Relaxed crystal structures

Lu4Co7Ga (R-3m), relaxed in r2SCAN:
{"group": "R-3m", "cell": {"a": 5.004, "c": 25.134}, "sites": [["Ga", "3a", 0, 0, 0], ["Co", "3b", 0, 0, 0.5], ["Co", "18h", 0.4981, 0.5019, 0.2488], ["Lu", "6c", 0, 0, 0.1879], ["Lu", "6c", 0, 0, 0.3093]]}

Co3Rh12Ga (Im-3m), relaxed in r2SCAN:
{"group": "Im-3m", "cell": {"a": 7.534}, "sites": [["Ga", "2a", 0, 0, 0], ["Co", "6b", 0, 0.5, 0.5], ["Rh", "24h", 0, 0.2517, 0.2517]]}

YCo4Ga (Cmmm), relaxed in r2SCAN:
{"group": "Cmmm", "cell": {"a": 4.858, "b": 8.977, "c": 3.99}, "sites": [["Y", "2a", 0, 0, 0], ["Co", "4i", 0, 0.3117, 0], ["Co", "4f", 0.25, 0.25, 0.5], ["Ga", "2c", 0.5, 0, 0.5]]}

YCo4Ga (Cccm), relaxed in r2SCAN:
{"group": "Cccm", "cell": {"a": 5.137, "b": 8.484, "c": 7.988}, "sites": [["Y", "4a", 0, 0, 0.25], ["Co", "8h", 0, 0.346, 0.25], ["Co", "4d", 0, 0.5, 0], ["Ga", "4e", 0.25, 0.25, 0], ["Co", "4f", 0.25, 0.75, 0]]}

Zr4Co7Ga (R-3m), relaxed in r2SCAN:
{"group": "R-3m", "cell": {"a": 4.923, "c": 24.466}, "sites": [["Ga", "3a", 0, 0, 0], ["Co", "3b", 0, 0, 0.5], ["Co", "18h", 0.4982, 0.5018, 0.2489], ["Zr", "6c", 0, 0, 0.1862], ["Zr", "6c", 0, 0, 0.3075]]}

Y4Co7Ga (R-3m), relaxed in r2SCAN:
{"group": "R-3m", "cell": {"a": 5.076, "c": 25.995}, "sites": [["Ga", "3a", 0, 0, 0], ["Co", "3b", 0, 0, 0.5], ["Co", "18h", 0.4975, 0.5025, 0.2488], ["Y", "6c", 0, 0, 0.1882], ["Y", "6c", 0, 0, 0.3083]]}

CoNi12Ga3 (Im-3m), relaxed in r2SCAN:
{"group": "Im-3m", "cell": {"a": 7.055}, "sites": [["Co", "2a", 0, 0, 0], ["Ga", "6b", 0, 0.5, 0.5], ["Ni", "24h", 0, 0.2477, 0.2477]]}

Lu4Co7Ga (P-3m1), relaxed in r2SCAN:
{"group": "P-3m1", "cell": {"a": 5, "c": 8.427}, "sites": [["Ga", "1a", 0, 0, 0], ["Co", "1b", 0, 0, 0.5], ["Co", "6i", 0.8312, 0.1688, 0.2536], ["Lu", "2d", "1/3", "2/3", 0.0713], ["Lu", "2d", "1/3", "2/3", 0.4363]]}

Lu2Co3Ga (R-3m), relaxed in r2SCAN:
{"group": "R-3m", "cell": {"a": 5.03, "c": 12.836}, "sites": [["Ga", "3a", 0, 0, 0], ["Co", "9d", 0.5, 0, 0.5], ["Lu", "6c", 0, 0, 0.3819]]}

Lu3MgCo7Ga (R3m), relaxed in r2SCAN:
{"group": "R3m", "cell": {"a": 4.964, "c": 24.889}, "sites": [["Ga", "3a", 0, 0, 0], ["Co", "3a", 0, 0, 0.4995], ["Co", "9b", 0.4987, 0.5013, 0.248], ["Co", "9b", 0.5021, 0.4979, 0.7515], ["Mg", "3a", 0, 0, 0.1859], ["Lu", "3a", 0, 0, 0.8151], ["Lu", "3a", 0, 0, 0.3053], ["Lu", "3a", 0, 0, 0.6911]]}

Lu4Co6NiGa (R-3m), relaxed in r2SCAN:
{"group": "R-3m", "cell": {"a": 4.968, "c": 25.554}, "sites": [["Ga", "3a", 0, 0, 0], ["Ni", "3b", 0, 0, 0.5], ["Co", "18h", 0.4993, 0.5007, 0.2491], ["Lu", "6c", 0, 0, 0.1878], ["Lu", "6c", 0, 0, 0.3076]]}

Lu3HfCo7Ga (R3m), relaxed in r2SCAN:
{"group": "R3m", "cell": {"a": 4.983, "c": 24.662}, "sites": [["Ga", "3a", 0, 0, 0], ["Co", "3a", 0, 0, 0.5038], ["Co", "9b", 0.499, 0.501, 0.249], ["Co", "9b", 0.5011, 0.4989, 0.754], ["Hf", "3a", 0, 0, 0.1912], ["Lu", "3a", 0, 0, 0.8143], ["Lu", "3a", 0, 0, 0.3111], ["Lu", "3a", 0, 0, 0.691]]}
